Relaxed structures from a DFT study of AlH3Cl adsorbed on Al/Ir-terminated IrAl(110)

They can include metastable forms and reference structures, such as a clean host or a free molecule. Learned potentials proposed many of the starting structures, and made any amorphous part.

A slab (Al33ClH3Ir32), relaxed in rev-vdW-DF2 with the first 32 atoms held:
69
Lattice="10.4141 0 0 -3.4714 9.8185 0 0 0 22.5" pbc="T T F"
Ir 0.868 1.227 6
Al 3.471 1.227 6
Ir 6.075 1.227 6
Al 8.678 1.227 6
Al 0 3.682 6
Ir 2.603 3.682 6
Al 5.207 3.682 6
Ir 7.81 3.682 6
Ir -0.868 6.136 6
Al 1.736 6.136 6
Ir 4.339 6.136 6
Al 6.943 6.136 6
Al -1.736 8.591 6
Ir 0.868 8.591 6
Al 3.471 8.591 6
Ir 6.075 8.591 6
Al 0 0 8.126
Ir 2.603 0 8.126
Al 5.207 0 8.126
Ir 7.81 0 8.126
Ir -0.868 2.455 8.126
Al 1.736 2.455 8.126
Ir 4.339 2.455 8.126
Al 6.943 2.455 8.126
Al -1.736 4.909 8.126
Ir 0.868 4.909 8.126
Al 3.471 4.909 8.126
Ir 6.075 4.909 8.126
Ir -2.603 7.364 8.126
Al 0 7.364 8.126
Ir 2.603 7.364 8.126
Al 5.207 7.364 8.126
Ir 0.829 1.246 10.234
Al 3.473 1.233 10.25
Ir 6.11 1.201 10.222
Ir 2.597 3.688 10.194
Ir 7.847 3.658 10.222
Ir -0.869 6.137 10.194
Ir 4.332 6.14 10.194
Al 6.938 6.133 10.25
Ir 0.867 8.591 10.194
Ir 6.044 8.621 10.234
Al 8.682 1.225 10.301
Al 0.011 3.702 10.273
Al 5.211 3.679 10.271
Al 1.731 6.14 10.257
Al -1.741 8.595 10.274
Al 3.456 8.574 10.273
Ir 2.616 0.034 12.256
Ir 4.31 2.458 12.266
Ir 6.062 4.936 12.266
Ir 0.877 4.951 12.272
Ir 2.567 7.342 12.272
Ir 7.783 7.34 12.256
Ir 7.722 0.012 12.426
Ir 9.505 2.534 12.426
Al 5.163 0.008 12.529
Al 1.735 2.471 12.467
Al 6.864 2.51 12.479
Al 3.474 4.907 12.537
Al 8.656 4.948 12.529
Al -0.035 7.389 12.518
Al 5.192 7.359 12.467
Al -3.373 9.749 12.632
H -0.375 2.671 13.977
H 4.299 9.281 13.977
H 10.288 0.089 14.44
Al 8.897 1.073 14.386
Cl 8.195 1.567 16.308

A slab (Al33ClH3Ir32), relaxed in rev-vdW-DF2 with the first 32 atoms held:
69
Lattice="10.4141 0 0 -3.4714 9.8185 0 0 0 22.5" pbc="T T F"
Ir 0.868 1.227 6
Al 3.471 1.227 6
Ir 6.075 1.227 6
Al 8.678 1.227 6
Al 0 3.682 6
Ir 2.603 3.682 6
Al 5.207 3.682 6
Ir 7.81 3.682 6
Ir -0.868 6.136 6
Al 1.736 6.136 6
Ir 4.339 6.136 6
Al 6.943 6.136 6
Al -1.736 8.591 6
Ir 0.868 8.591 6
Al 3.471 8.591 6
Ir 6.075 8.591 6
Al 0 0 8.126
Ir 2.603 0 8.126
Al 5.207 0 8.126
Ir 7.81 0 8.126
Ir -0.868 2.455 8.126
Al 1.736 2.455 8.126
Ir 4.339 2.455 8.126
Al 6.943 2.455 8.126
Al -1.736 4.909 8.126
Ir 0.868 4.909 8.126
Al 3.471 4.909 8.126
Ir 6.075 4.909 8.126
Ir -2.603 7.364 8.126
Al 0 7.364 8.126
Ir 2.603 7.364 8.126
Al 5.207 7.364 8.126
Al 3.474 1.233 10.25
Ir 6.113 1.198 10.221
Ir 0.828 1.25 10.232
Ir 2.598 3.687 10.194
Ir 7.85 3.656 10.221
Ir -0.867 6.136 10.193
Ir 4.333 6.14 10.194
Al 6.938 6.133 10.25
Ir 0.869 8.59 10.193
Ir 6.04 8.621 10.232
Al 8.684 1.224 10.3
Al 0.011 3.701 10.281
Al 5.21 3.68 10.269
Al 1.733 6.139 10.258
Al -1.745 8.598 10.271
Al 3.457 8.574 10.282
Ir 2.618 0.029 12.252
Ir 4.316 2.452 12.265
Ir 0.882 4.949 12.277
Ir 6.069 4.932 12.265
Ir 2.571 7.337 12.277
Ir 7.788 7.341 12.252
Ir -0.881 2.504 12.449
Al 6.872 2.505 12.442
Ir 4.29 9.815 12.449
Al 5.178 0.004 12.515
Al 1.746 2.473 12.478
Al 3.482 4.902 12.545
Al 8.664 4.936 12.514
Al 5.193 7.349 12.478
Al -0.031 7.386 12.519
Al -3.396 9.766 12.62
H -0.465 2.738 14.017
H 4.213 9.349 14.019
Al 8.686 1.225 14.498
Cl -3.439 9.806 15.152
H 7.888 1.787 15.743
